Relaxed structures from a DFT study of InCl3 adsorbed on bare cubic TaN(100), distorted

They can include metastable forms and reference structures, such as a clean host or a free molecule. Learned potentials proposed many of the starting structures, and made any amorphous part.

A slab (Cl3InN48Ta48), relaxed in r2SCAN+rVV10 with the first 32 atoms held:
100
Lattice="12.4087 0 0 0 12.4087 0 0 0 26" pbc="T T F"
N 0 0 5
N 3.102 0 5
N 6.204 0 5
N 9.306 0 5
Ta 1.551 1.551 5
Ta 4.653 1.551 5
Ta 7.755 1.551 5
Ta 10.858 1.551 5
N 0 3.102 5
N 3.102 3.102 5
N 6.204 3.102 5
N 9.306 3.102 5
Ta 1.551 4.653 5
Ta 4.653 4.653 5
Ta 7.755 4.653 5
Ta 10.858 4.653 5
N 0 6.204 5
N 3.102 6.204 5
N 6.204 6.204 5
N 9.306 6.204 5
Ta 1.551 7.755 5
Ta 4.653 7.755 5
Ta 7.755 7.755 5
Ta 10.858 7.755 5
N 0 9.306 5
N 3.102 9.306 5
N 6.204 9.306 5
N 9.306 9.306 5
Ta 1.551 10.858 5
Ta 4.653 10.858 5
Ta 7.755 10.858 5
Ta 10.858 10.858 5
Ta 9.153 0.001 7.104
N 4.588 1.348 7.1
N 10.796 1.469 7.134
N 1.617 1.74 7.105
N 7.777 1.741 7.132
Ta 9.37 3.258 7.135
N 1.593 4.475 7.111
N 7.62 4.54 7.081
N 10.983 4.806 7.138
N 4.679 4.858 7.08
N 4.668 7.54 7.077
N 10.859 7.565 7.13
N 7.801 7.82 7.117
N 1.615 7.954 7.099
Ta 3.342 9.267 7.149
Ta 9.463 9.287 7.103
N 1.596 10.679 7.104
N 7.774 10.669 7.142
N 4.616 11.02 7.105
N 10.842 11.039 7.144
Ta 0.139 0.025 7.183
Ta 2.881 0.004 7.158
Ta 3.317 3.124 7.152
Ta 6.028 3.102 7.206
Ta 9.226 6.075 7.16
Ta 0.195 6.216 7.19
Ta 2.927 6.202 7.159
Ta 6.075 9.255 7.204
Ta 12.328 9.309 7.219
Ta 6.297 12.403 7.215
Ta 12.353 3.101 7.26
Ta 6.321 6.227 7.427
Ta 4.773 1.437 9.221
Ta 7.622 1.431 9.237
Ta 1.433 1.635 9.227
Ta 10.974 1.678 9.233
Ta 1.447 4.58 9.232
Ta 4.688 4.572 9.243
Ta 10.996 4.556 9.247
Ta 1.438 7.838 9.219
Ta 10.999 7.864 9.229
Ta 10.989 10.741 9.235
Ta 1.434 10.775 9.217
Ta 4.787 10.97 9.221
Ta 7.633 10.992 9.244
N 9.3 0.002 9.339
N 9.321 3.064 9.329
Ta 7.776 4.734 9.345
N 3.063 6.2 9.324
N 9.421 6.229 9.331
Ta 4.731 7.78 9.326
N 9.345 9.328 9.309
N 3.114 9.359 9.311
N 3.129 3.06 9.405
Ta 7.715 7.67 9.41
N 3.065 12.397 9.358
N 12.367 0.011 9.522
N 6.225 3.069 9.494
N 0.005 6.203 9.542
N 6.259 9.351 9.454
N 6.125 6.153 9.678
N 0.026 3.101 9.916
N 0.031 9.315 9.91
N 6.194 0.002 9.961
Cl 8.044 4.492 11.776
Cl 7.927 7.862 11.779
Cl 4.43 7.984 11.762
In 5.426 5.402 12.168

A slab (Cl3InN48Ta48), relaxed in r2SCAN+rVV10 with the first 32 atoms held:
100
Lattice="12.4087 0 0 0 12.4087 0 0 0 26" pbc="T T F"
N 0 0 5
N 3.102 0 5
N 6.204 0 5
N 9.306 0 5
Ta 1.551 1.551 5
Ta 4.653 1.551 5
Ta 7.755 1.551 5
Ta 10.858 1.551 5
N 0 3.102 5
N 3.102 3.102 5
N 6.204 3.102 5
N 9.306 3.102 5
Ta 1.551 4.653 5
Ta 4.653 4.653 5
Ta 7.755 4.653 5
Ta 10.858 4.653 5
N 0 6.204 5
N 3.102 6.204 5
N 6.204 6.204 5
N 9.306 6.204 5
Ta 1.551 7.755 5
Ta 4.653 7.755 5
Ta 7.755 7.755 5
Ta 10.858 7.755 5
N 0 9.306 5
N 3.102 9.306 5
N 6.204 9.306 5
N 9.306 9.306 5
Ta 1.551 10.858 5
Ta 4.653 10.858 5
Ta 7.755 10.858 5
Ta 10.858 10.858 5
Ta 9.153 0.001 7.104
N 4.588 1.349 7.1
N 10.797 1.468 7.134
N 1.616 1.74 7.105
N 7.777 1.741 7.132
Ta 9.372 3.256 7.134
N 1.595 4.476 7.112
N 7.623 4.539 7.081
N 10.981 4.807 7.138
N 4.678 4.858 7.082
N 4.67 7.54 7.077
N 10.86 7.565 7.13
N 7.8 7.822 7.117
N 1.614 7.954 7.099
Ta 3.342 9.266 7.149
Ta 9.463 9.287 7.103
N 1.597 10.678 7.104
N 7.774 10.67 7.143
N 4.615 11.02 7.105
N 10.842 11.039 7.143
Ta 0.139 0.025 7.184
Ta 2.881 0.004 7.158
Ta 3.318 3.124 7.152
Ta 6.029 3.102 7.206
Ta 9.225 6.078 7.159
Ta 0.194 6.216 7.189
Ta 2.927 6.203 7.16
Ta 6.075 9.256 7.205
Ta 12.327 9.309 7.22
Ta 6.296 12.404 7.215
Ta 12.353 3.101 7.26
Ta 6.322 6.226 7.426
Ta 4.772 1.438 9.221
Ta 7.621 1.431 9.237
Ta 1.433 1.636 9.226
Ta 10.974 1.678 9.233
Ta 1.446 4.579 9.232
Ta 4.692 4.575 9.245
Ta 10.996 4.554 9.247
Ta 1.438 7.836 9.218
Ta 10.999 7.864 9.229
Ta 10.988 10.74 9.235
Ta 1.434 10.775 9.216
Ta 4.786 10.97 9.221
Ta 7.632 10.992 9.244
N 9.299 0.002 9.338
N 9.321 3.063 9.328
Ta 7.774 4.733 9.346
N 3.062 6.2 9.325
N 9.42 6.229 9.33
Ta 4.729 7.782 9.325
N 9.345 9.327 9.31
N 3.113 9.36 9.312
N 3.129 3.061 9.403
Ta 7.715 7.668 9.41
N 3.064 12.397 9.358
N 12.367 0.011 9.523
N 6.224 3.069 9.495
N 0.004 6.203 9.541
N 6.259 9.35 9.453
N 6.124 6.155 9.678
N 0.026 3.1 9.917
N 0.031 9.314 9.908
N 6.193 0.002 9.961
Cl 8.048 4.49 11.775
Cl 7.924 7.861 11.781
Cl 4.429 7.992 11.762
In 5.436 5.414 12.176

A slab (Cl3InN48Ta48), relaxed in r2SCAN+rVV10 with the first 32 atoms held:
100
Lattice="12.4087 0 0 0 12.4087 0 0 0 26" pbc="T T F"
N 0 0 5
N 3.102 0 5
N 6.204 0 5
N 9.306 0 5
Ta 1.551 1.551 5
Ta 4.653 1.551 5
Ta 7.755 1.551 5
Ta 10.858 1.551 5
N 0 3.102 5
N 3.102 3.102 5
N 6.204 3.102 5
N 9.306 3.102 5
Ta 1.551 4.653 5
Ta 4.653 4.653 5
Ta 7.755 4.653 5
Ta 10.858 4.653 5
N 0 6.204 5
N 3.102 6.204 5
N 6.204 6.204 5
N 9.306 6.204 5
Ta 1.551 7.755 5
Ta 4.653 7.755 5
Ta 7.755 7.755 5
Ta 10.858 7.755 5
N 0 9.306 5
N 3.102 9.306 5
N 6.204 9.306 5
N 9.306 9.306 5
Ta 1.551 10.858 5
Ta 4.653 10.858 5
Ta 7.755 10.858 5
Ta 10.858 10.858 5
N 4.646 1.369 7.134
N 10.854 1.353 7.121
N 1.593 1.724 7.114
N 7.807 1.723 7.109
Ta 3.296 3.105 7.103
Ta 9.505 3.093 7.126
N 1.581 4.47 7.107
N 7.811 4.474 7.114
N 4.641 4.84 7.146
N 10.851 4.838 7.124
Ta 2.917 6.199 7.144
Ta 9.123 6.216 7.137
N 4.637 7.561 7.123
N 10.838 7.581 7.14
N 1.601 7.936 7.113
N 7.756 7.937 7.091
Ta 3.305 9.323 7.127
Ta 9.464 9.309 7.121
N 1.59 10.672 7.105
N 7.745 10.668 7.08
N 4.667 11.049 7.103
N 10.849 11.029 7.141
Ta 2.932 12.397 7.146
Ta 9.126 12.384 7.143
Ta 6.12 3.106 7.218
Ta 12.318 3.096 7.22
Ta 0.13 6.213 7.215
Ta 6.355 6.207 7.246
Ta 12.32 9.303 7.219
Ta 0.135 12.399 7.223
Ta 6.075 9.312 7.291
Ta 6.352 12.392 7.256
Ta 1.454 1.561 9.212
Ta 7.659 1.617 9.217
Ta 10.961 1.628 9.219
Ta 4.78 1.659 9.237
Ta 1.455 4.646 9.206
Ta 4.773 4.555 9.243
Ta 7.654 4.614 9.222
Ta 10.963 4.576 9.219
Ta 1.454 7.774 9.213
Ta 4.741 7.822 9.209
Ta 10.999 7.848 9.237
Ta 1.464 10.838 9.212
Ta 11.008 10.768 9.24
N 3.079 0.017 9.318
N 9.342 0.047 9.298
N 3.079 6.199 9.341
N 9.33 6.168 9.301
Ta 7.697 7.689 9.321
N 3.087 9.276 9.349
N 9.358 9.306 9.326
Ta 4.726 10.784 9.331
Ta 7.733 10.943 9.307
N 3.117 3.104 9.384
N 9.326 3.109 9.405
N 6.15 0.044 9.523
N 12.38 0.004 9.61
N 6.124 6.174 9.559
N 12.373 6.198 9.607
N 6.3 9.303 9.556
N 0.045 3.103 9.768
N 0.058 9.305 9.836
N 6.236 3.109 9.881
Cl 7.904 7.515 11.781
Cl 4.446 10.723 11.788
Cl 8.065 11.172 11.766
In 6.538 9.502 13.293

A slab (Cl3InN48Ta48), relaxed in r2SCAN+rVV10 with the first 32 atoms held:
100
Lattice="12.4087 0 0 0 12.4087 0 0 0 26" pbc="T T F"
N 0 0 5
N 3.102 0 5
N 6.204 0 5
N 9.306 0 5
Ta 1.551 1.551 5
Ta 4.653 1.551 5
Ta 7.755 1.551 5
Ta 10.858 1.551 5
N 0 3.102 5
N 3.102 3.102 5
N 6.204 3.102 5
N 9.306 3.102 5
Ta 1.551 4.653 5
Ta 4.653 4.653 5
Ta 7.755 4.653 5
Ta 10.858 4.653 5
N 0 6.204 5
N 3.102 6.204 5
N 6.204 6.204 5
N 9.306 6.204 5
Ta 1.551 7.755 5
Ta 4.653 7.755 5
Ta 7.755 7.755 5
Ta 10.858 7.755 5
N 0 9.306 5
N 3.102 9.306 5
N 6.204 9.306 5
N 9.306 9.306 5
Ta 1.551 10.858 5
Ta 4.653 10.858 5
Ta 7.755 10.858 5
Ta 10.858 10.858 5
Ta 2.964 0.005 7.126
N 4.649 1.37 7.116
N 10.819 1.381 7.102
N 1.555 1.719 7.119
N 7.727 1.756 7.067
Ta 3.254 3.102 7.107
N 7.727 4.448 7.067
N 1.555 4.485 7.119
N 4.649 4.834 7.116
N 10.818 4.822 7.102
Ta 2.964 6.199 7.126
N 4.651 7.588 7.148
N 10.818 7.561 7.1
N 1.571 7.926 7.143
N 7.833 7.934 7.106
Ta 3.262 9.306 7.111
N 1.571 10.686 7.143
N 7.833 10.678 7.106
N 4.651 11.025 7.148
N 10.818 11.052 7.1
Ta 0.089 -0.001 7.225
Ta 6.36 0.011 7.239
Ta 9.096 0.039 7.165
Ta 9.466 3.102 7.169
Ta 12.253 3.102 7.19
Ta 0.089 6.204 7.225
Ta 6.36 6.193 7.239
Ta 9.096 6.166 7.164
Ta 6.134 9.306 7.219
Ta 9.548 9.306 7.154
Ta 12.279 9.306 7.177
Ta 6.037 3.102 7.296
Ta 1.44 1.438 9.222
Ta 11 1.477 9.221
Ta 11 4.726 9.221
Ta 1.441 4.765 9.222
Ta 1.432 7.651 9.238
Ta 10.981 7.67 9.219
Ta 7.638 7.847 9.227
Ta 4.786 7.87 9.249
Ta 4.786 10.743 9.249
Ta 7.638 10.766 9.228
Ta 10.981 10.943 9.22
Ta 1.433 10.961 9.238
Ta 7.755 1.462 9.303
Ta 4.738 1.719 9.302
N 3.013 3.102 9.255
N 9.387 3.102 9.317
Ta 4.738 4.486 9.302
Ta 7.753 4.742 9.304
N 9.345 9.306 9.341
N 3.084 6.21 9.36
N 9.33 6.272 9.362
N 3.114 9.306 9.35
N 9.331 12.34 9.362
N 3.086 12.403 9.36
N 0.027 3.102 9.534
N 6.409 3.102 9.465
N 6.136 6.21 9.514
N 0.038 9.306 9.546
N 6.136 12.403 9.514
N 12.405 6.21 9.909
N 6.228 9.306 9.943
N 12.406 12.402 9.91
Cl 4.558 3.104 11.667
Cl 7.973 1.259 11.779
Cl 7.974 4.945 11.779
In 6.781 3.102 13.438

A slab (Cl3InN48Ta48), relaxed in r2SCAN+rVV10 with the first 32 atoms held:
100
Lattice="12.4087 0 0 0 12.4087 0 0 0 26" pbc="T T F"
N 0 0 5
N 3.102 0 5
N 6.204 0 5
N 9.306 0 5
Ta 1.551 1.551 5
Ta 4.653 1.551 5
Ta 7.755 1.551 5
Ta 10.858 1.551 5
N 0 3.102 5
N 3.102 3.102 5
N 6.204 3.102 5
N 9.306 3.102 5
Ta 1.551 4.653 5
Ta 4.653 4.653 5
Ta 7.755 4.653 5
Ta 10.858 4.653 5
N 0 6.204 5
N 3.102 6.204 5
N 6.204 6.204 5
N 9.306 6.204 5
Ta 1.551 7.755 5
Ta 4.653 7.755 5
Ta 7.755 7.755 5
Ta 10.858 7.755 5
N 0 9.306 5
N 3.102 9.306 5
N 6.204 9.306 5
N 9.306 9.306 5
Ta 1.551 10.858 5
Ta 4.653 10.858 5
Ta 7.755 10.858 5
Ta 10.858 10.858 5
N 4.65 1.35 7.111
N 10.845 1.387 7.126
N 1.605 1.73 7.109
N 7.779 1.727 7.119
Ta 3.301 3.1 7.129
Ta 9.474 3.119 7.118
N 1.602 4.484 7.111
N 7.759 4.474 7.127
N 4.638 4.849 7.114
N 10.859 4.838 7.137
Ta 2.899 6.217 7.139
Ta 9.149 6.198 7.127
N 4.648 7.565 7.096
N 10.833 7.594 7.148
N 1.597 7.946 7.102
N 7.769 7.925 7.121
Ta 3.329 9.309 7.143
Ta 9.454 9.326 7.12
N 1.598 10.681 7.103
N 7.746 10.676 7.097
N 4.657 11.044 7.112
N 10.86 11.037 7.132
Ta 9.147 12.392 7.124
Ta 0.146 0.008 7.196
Ta 6.069 3.099 7.23
Ta 12.339 3.107 7.219
Ta 0.138 6.215 7.196
Ta 12.33 9.309 7.224
Ta 2.913 12.404 7.152
Ta 6.322 6.221 7.271
Ta 6.06 9.309 7.298
Ta 6.344 12.379 7.273
Ta 7.681 1.505 9.206
Ta 1.439 1.635 9.222
Ta 4.726 1.623 9.207
Ta 10.986 1.663 9.231
Ta 10.986 4.547 9.237
Ta 1.438 4.572 9.223
Ta 4.752 4.615 9.216
Ta 7.684 4.693 9.22
Ta 1.428 7.826 9.222
Ta 10.993 7.869 9.248
Ta 1.435 10.786 9.221
Ta 10.996 10.751 9.237
N 3.072 0.016 9.297
N 9.361 0.048 9.284
N 3.057 6.171 9.27
Ta 7.675 7.638 9.254
Ta 4.681 7.742 9.318
N 3.083 9.311 9.326
N 9.338 9.299 9.336
Ta 7.723 10.963 9.323
N 3.127 3.112 9.432
N 9.321 3.103 9.382
N 9.316 6.195 9.362
Ta 4.749 10.835 9.365
N 12.387 0.013 9.54
N 12.383 6.199 9.548
N 6.132 0.059 9.553
N 6.172 6.16 9.639
N 6.295 9.284 9.587
N 6.262 3.099 9.659
N 0.018 3.105 9.922
N 0.029 9.308 9.92
Cl 4.239 7.53 11.739
Cl 4.574 10.872 11.796
Cl 8.068 11.195 11.75
In 6.724 8.764 12.243

A slab (Cl3InN48Ta48), relaxed in r2SCAN+rVV10 with the first 32 atoms held:
100
Lattice="12.4087 0 0 0 12.4087 0 0 0 26" pbc="T T F"
N 0 0 5
N 3.102 0 5
N 6.204 0 5
N 9.306 0 5
Ta 1.551 1.551 5
Ta 4.653 1.551 5
Ta 7.755 1.551 5
Ta 10.858 1.551 5
N 0 3.102 5
N 3.102 3.102 5
N 6.204 3.102 5
N 9.306 3.102 5
Ta 1.551 4.653 5
Ta 4.653 4.653 5
Ta 7.755 4.653 5
Ta 10.858 4.653 5
N 0 6.204 5
N 3.102 6.204 5
N 6.204 6.204 5
N 9.306 6.204 5
Ta 1.551 7.755 5
Ta 4.653 7.755 5
Ta 7.755 7.755 5
Ta 10.858 7.755 5
N 0 9.306 5
N 3.102 9.306 5
N 6.204 9.306 5
N 9.306 9.306 5
Ta 1.551 10.858 5
Ta 4.653 10.858 5
Ta 7.755 10.858 5
Ta 10.858 10.858 5
N 4.636 1.352 7.12
N 10.845 1.38 7.138
N 1.606 1.731 7.108
N 7.767 1.717 7.108
Ta 3.321 3.115 7.135
Ta 9.461 3.106 7.116
N 1.602 4.468 7.101
N 7.755 4.476 7.099
N 4.663 4.848 7.098
N 10.855 4.824 7.138
Ta 9.15 6.193 7.128
N 4.651 7.559 7.114
N 10.859 7.574 7.13
N 1.605 7.926 7.11
N 7.774 7.929 7.125
Ta 3.301 9.304 7.12
Ta 9.483 9.3 7.114
N 1.597 10.676 7.104
N 7.779 10.672 7.135
N 10.857 11.027 7.133
N 4.639 11.053 7.127
Ta 9.148 12.405 7.123
Ta 0.141 0.001 7.197
Ta 12.334 3.101 7.221
Ta 0.146 6.201 7.201
Ta 2.917 6.193 7.155
Ta 6.075 9.307 7.232
Ta 12.335 9.302 7.222
Ta 2.9 12.405 7.151
Ta 6.35 0.006 7.268
Ta 6.073 3.105 7.271
Ta 6.347 6.177 7.287
Ta 1.437 1.617 9.219
Ta 4.742 1.574 9.206
Ta 10.997 1.658 9.239
Ta 11.005 4.545 9.241
Ta 1.445 4.583 9.219
Ta 7.681 7.714 9.213
Ta 1.442 7.828 9.223
Ta 4.739 7.82 9.211
Ta 10.986 7.856 9.231
Ta 10.985 10.75 9.232
Ta 1.442 10.786 9.218
Ta 4.736 10.808 9.217
Ta 7.668 10.918 9.221
Ta 7.683 1.457 9.336
N 9.345 3.101 9.317
Ta 4.73 4.617 9.328
Ta 7.711 4.759 9.322
N 3.072 6.218 9.307
N 9.356 6.242 9.3
N 3.072 12.405 9.33
N 9.342 12.377 9.306
N 3.108 3.068 9.352
N 3.127 9.31 9.427
N 9.322 9.309 9.371
N 6.286 3.094 9.534
N 12.395 6.208 9.553
N 6.125 6.253 9.579
N 6.101 12.375 9.622
N 12.385 12.401 9.554
N 6.26 9.311 9.666
N 0.036 3.099 9.91
N 0.026 9.306 9.901
Cl 7.904 1.315 11.798
Cl 4.438 4.527 11.786
Cl 8.06 4.976 11.783
In 6.521 3.308 13.302

A slab (Cl3InN48Ta48), relaxed in rev-vdW-DF2 with the first 32 atoms held:
100
Lattice="12.4534 0 0 0 12.4534 0 0 0 26.0936" pbc="T T F"
N 0 0 5.018
N 3.113 0 5.018
N 6.226 0 5.018
N 9.339 0 5.018
Ta 1.557 1.557 5.018
Ta 4.67 1.557 5.018
Ta 7.783 1.557 5.018
Ta 10.897 1.557 5.018
N 0 3.113 5.018
N 3.113 3.113 5.018
N 6.226 3.113 5.018
N 9.339 3.113 5.018
Ta 1.557 4.67 5.018
Ta 4.67 4.67 5.018
Ta 7.783 4.67 5.018
Ta 10.897 4.67 5.018
N 0 6.226 5.018
N 3.113 6.226 5.018
N 6.226 6.226 5.018
N 9.339 6.226 5.018
Ta 1.557 7.783 5.018
Ta 4.67 7.783 5.018
Ta 7.783 7.783 5.018
Ta 10.897 7.783 5.018
N 0 9.339 5.018
N 3.113 9.339 5.018
N 6.226 9.339 5.018
N 9.339 9.339 5.018
Ta 1.557 10.897 5.018
Ta 4.67 10.897 5.018
Ta 7.783 10.897 5.018
Ta 10.897 10.897 5.018
N 10.866 1.383 7.147
N 7.777 1.739 7.117
N 7.77 4.481 7.112
N 4.688 4.836 7.129
N 10.874 4.841 7.148
N 10.872 7.595 7.146
N 7.82 7.958 7.148
N 10.877 11.075 7.146
Ta 9.147 0.011 7.172
N 4.665 1.388 7.153
N 1.571 1.725 7.163
Ta 3.267 3.131 7.17
Ta 9.492 3.114 7.18
Ta 12.322 3.109 7.24
N 1.558 4.497 7.155
Ta 2.981 6.207 7.163
Ta 9.147 6.204 7.176
N 4.662 7.62 7.162
N 1.575 7.939 7.166
Ta 3.257 9.346 7.151
Ta 9.532 9.335 7.176
Ta 12.33 9.333 7.233
N 1.561 10.731 7.158
N 7.819 10.716 7.15
N 4.666 11.065 7.172
Ta 2.97 12.451 7.163
Ta 0.1 0.005 7.257
Ta 6.375 0.008 7.252
Ta 6.107 3.122 7.324
Ta 0.101 6.222 7.262
Ta 6.369 6.209 7.257
Ta 6.129 9.343 7.257
Ta 1.469 1.489 9.268
Ta 4.723 1.612 9.253
Ta 10.998 1.553 9.261
Ta 1.468 4.741 9.264
Ta 11.003 4.673 9.263
Ta 1.463 7.72 9.27
Ta 7.693 7.841 9.26
Ta 10.985 7.779 9.258
Ta 4.766 7.882 9.272
Ta 4.761 10.81 9.279
Ta 7.691 10.859 9.263
Ta 10.986 10.905 9.258
Ta 1.466 10.963 9.264
Ta 7.725 1.522 9.366
N 3.071 3.087 9.386
N 9.391 3.11 9.383
Ta 4.714 4.598 9.376
Ta 7.752 4.717 9.356
N 3.102 6.252 9.386
N 9.353 6.273 9.367
N 3.106 9.343 9.42
N 9.374 9.344 9.435
N 3.107 12.444 9.421
N 9.348 12.417 9.375
N 6.18 6.264 9.528
N 0.035 3.113 9.642
N 6.277 3.104 9.599
N 0.036 9.341 9.641
N 6.16 12.427 9.56
N 12.421 6.232 9.759
N 6.253 9.347 9.822
N 12.42 12.449 9.757
Cl 7.899 1.307 11.828
Cl 4.423 4.584 11.832
Cl 8.066 4.97 11.813
In 6.495 3.292 13.373

A slab (Cl3InN48Ta48), relaxed in vdW-DF2 with the first 32 atoms held:
100
Lattice="12.7711 0 0 0 12.7711 0 0 0 26.7592" pbc="T T F"
N 0 0 5.146
N 3.193 0 5.146
N 6.385 0 5.146
N 9.578 0 5.146
Ta 1.596 1.596 5.146
Ta 4.789 1.596 5.146
Ta 7.981 1.596 5.146
Ta 11.175 1.596 5.146
N 0 3.193 5.146
N 3.193 3.193 5.146
N 6.385 3.193 5.146
N 9.578 3.193 5.146
Ta 1.596 4.789 5.146
Ta 4.789 4.789 5.146
Ta 7.981 4.789 5.146
Ta 11.175 4.789 5.146
N 0 6.385 5.146
N 3.193 6.385 5.146
N 6.385 6.385 5.146
N 9.578 6.385 5.146
Ta 1.596 7.981 5.146
Ta 4.789 7.981 5.146
Ta 7.981 7.981 5.146
Ta 11.175 7.981 5.146
N 0 9.578 5.146
N 3.193 9.578 5.146
N 6.385 9.578 5.146
N 9.578 9.578 5.146
Ta 1.596 11.175 5.146
Ta 4.789 11.175 5.146
Ta 7.981 11.175 5.146
Ta 11.175 11.175 5.146
N 4.762 1.359 7.343
N 11.121 1.529 7.347
N 1.683 1.776 7.328
N 8.014 1.759 7.338
N 1.675 4.612 7.326
N 7.838 4.647 7.274
N 4.803 4.982 7.309
N 4.79 7.768 7.33
N 1.687 8.184 7.336
Ta 3.444 9.559 7.333
Ta 9.762 9.599 7.312
N 1.671 11.003 7.335
Ta 9.428 12.745 7.327
Ta 0.158 0.024 7.397
Ta 2.969 0.007 7.367
Ta 3.452 3.189 7.364
Ta 9.627 3.362 7.355
N 11.303 4.926 7.377
Ta 9.514 6.224 7.37
Ta 0.2 6.404 7.398
Ta 2.989 6.385 7.377
N 11.164 7.804 7.351
N 8.059 8.066 7.354
N 8.008 10.96 7.395
N 4.782 11.353 7.352
N 11.186 11.37 7.38
Ta 6.206 3.162 7.455
Ta 12.752 3.194 7.501
Ta 6.266 9.547 7.453
Ta 12.727 9.592 7.47
Ta 6.519 12.762 7.506
Ta 6.493 6.349 7.567
Ta 4.901 1.532 9.51
Ta 1.447 1.713 9.544
Ta 11.324 1.75 9.532
Ta 1.472 4.684 9.542
N 3.189 6.391 9.54
Ta 7.916 7.885 9.522
Ta 4.913 8.017 9.515
Ta 1.474 8.101 9.537
Ta 11.342 8.113 9.532
Ta 1.468 11.067 9.538
Ta 4.904 11.161 9.523
Ta 7.889 11.292 9.539
N 3.211 3.153 9.589
N 9.627 3.191 9.589
Ta 11.361 4.664 9.569
Ta 4.894 4.785 9.634
Ta 7.974 4.925 9.646
N 9.669 6.454 9.573
N 9.639 9.582 9.607
Ta 11.338 11.032 9.553
N 9.59 12.748 9.554
N 3.182 12.751 9.558
Ta 7.874 1.464 9.662
N 3.239 9.584 9.653
N 12.746 0.005 9.779
N 6.461 3.179 9.76
N 0.017 6.394 9.792
N 6.319 6.44 9.941
N 6.476 9.573 9.889
N 6.277 12.712 10.026
N 0.036 3.191 10.3
N 0.036 9.584 10.282
Cl 4.559 4.651 12.144
Cl 8.151 1.368 12.183
Cl 8.352 5.131 12.156
In 6.72 3.431 13.8

A slab (Cl3InN48Ta48), relaxed in rev-vdW-DF2 with the first 32 atoms held:
100
Lattice="12.4534 0 0 0 12.4534 0 0 0 26.0936" pbc="T T F"
N 0 0 5.018
N 3.113 0 5.018
N 6.226 0 5.018
N 9.339 0 5.018
Ta 1.557 1.557 5.018
Ta 4.67 1.557 5.018
Ta 7.783 1.557 5.018
Ta 10.897 1.557 5.018
N 0 3.113 5.018
N 3.113 3.113 5.018
N 6.226 3.113 5.018
N 9.339 3.113 5.018
Ta 1.557 4.67 5.018
Ta 4.67 4.67 5.018
Ta 7.783 4.67 5.018
Ta 10.897 4.67 5.018
N 0 6.226 5.018
N 3.113 6.226 5.018
N 6.226 6.226 5.018
N 9.339 6.226 5.018
Ta 1.557 7.783 5.018
Ta 4.67 7.783 5.018
Ta 7.783 7.783 5.018
Ta 10.897 7.783 5.018
N 0 9.339 5.018
N 3.113 9.339 5.018
N 6.226 9.339 5.018
N 9.339 9.339 5.018
Ta 1.557 10.897 5.018
Ta 4.67 10.897 5.018
Ta 7.783 10.897 5.018
Ta 10.897 10.897 5.018
N 4.644 1.374 7.146
N 1.579 1.737 7.148
N 7.77 4.513 7.131
N 4.676 4.849 7.127
N 4.684 7.591 7.114
N 7.777 7.933 7.145
N 1.583 7.96 7.143
N 1.585 10.714 7.148
N 4.643 11.07 7.146
Ta 0.124 0.001 7.235
Ta 2.93 0.001 7.183
Ta 9.194 0.006 7.154
N 10.885 1.4 7.168
N 7.79 1.729 7.159
Ta 3.299 3.118 7.171
Ta 6.094 3.126 7.248
Ta 9.479 3.134 7.156
N 1.587 4.497 7.156
N 10.9 4.843 7.158
Ta 0.137 6.225 7.243
Ta 2.962 6.229 7.178
Ta 9.179 6.222 7.178
N 10.897 7.608 7.155
Ta 3.312 9.318 7.174
Ta 6.09 9.312 7.24
Ta 9.479 9.317 7.154
N 7.795 10.727 7.159
N 10.879 11.056 7.165
Ta 6.332 0 7.255
Ta 12.355 3.118 7.26
Ta 6.36 6.231 7.349
Ta 12.353 9.338 7.256
Ta 4.745 1.511 9.261
Ta 7.686 1.472 9.271
Ta 1.481 1.564 9.262
Ta 10.996 1.622 9.271
Ta 4.711 4.617 9.295
Ta 10.999 4.599 9.266
Ta 1.469 4.661 9.269
Ta 1.466 7.778 9.259
Ta 10.992 7.848 9.261
Ta 10.996 10.833 9.264
Ta 1.474 10.893 9.259
Ta 4.756 10.959 9.256
Ta 7.688 11 9.267
N 9.348 0.003 9.415
N 3.128 3.092 9.437
N 9.361 3.08 9.371
Ta 7.76 4.725 9.382
N 3.069 6.211 9.402
N 9.408 6.226 9.37
Ta 7.74 7.731 9.429
Ta 4.715 7.81 9.367
N 3.108 9.382 9.364
N 9.363 9.372 9.359
N 6.26 9.385 9.5
N 3.08 12.451 9.457
N 12.425 0.004 9.639
N 6.24 3.082 9.552
N 6.164 6.209 9.623
N 12.428 6.221 9.644
N 0.044 9.343 9.742
N 6.196 0.008 9.812
N 0.041 3.105 9.765
Cl 8.006 4.517 11.817
Cl 7.982 7.913 11.795
Cl 4.446 7.965 11.806
In 5.293 5.274 12.342
